Relaxed structures: MoTe2 on HfS2

In the stack, the two sheets are strained by up to about 3% to share a cell.

The stack (Hf7Mo7S14Te14), relaxed in r2SCAN+rVV10:
42
Lattice="9.487 0 0 -4.7435 8.216 0 0 0 24.0598" pbc="T T F"
S 4.065 0.78 6.981
S 0.679 1.956 6.98
S 6.779 3.131 6.981
S 3.386 4.306 6.981
S 0 5.477 6.98
S -3.389 6.65 6.98
S 2.711 7.826 6.98
Hf 0 0 8.438
Hf 6.099 1.173 8.437
Hf 2.711 2.348 8.437
Hf -0.677 3.52 8.437
Hf 5.422 4.695 8.437
Hf 2.033 5.869 8.437
Hf -1.356 7.042 8.437
S 2.033 0.389 9.897
S 8.133 1.567 9.894
S 4.742 2.738 9.886
S 1.355 3.91 9.898
S -2.036 5.089 9.896
S 4.066 6.261 9.898
S 0.682 7.434 9.893
Te 7.762 0.557 13.485
Te 1.664 1.738 13.482
Te 5.056 2.91 13.492
Te -1.042 4.081 13.482
Te 2.343 5.257 13.48
Te 5.733 6.43 13.48
Te -0.371 7.604 13.485
Mo 0.31 0.17 15.263
Mo 3.697 1.344 15.265
Mo 7.088 2.517 15.265
Mo 0.988 3.692 15.265
Mo 4.376 4.866 15.264
Mo -1.723 6.038 15.264
Mo 1.664 7.212 15.265
Te 7.764 0.561 17.045
Te 1.665 1.735 17.045
Te 5.054 2.909 17.045
Te -1.045 4.082 17.045
Te 2.343 5.256 17.045
Te 5.731 6.43 17.045
Te -0.368 7.604 17.045
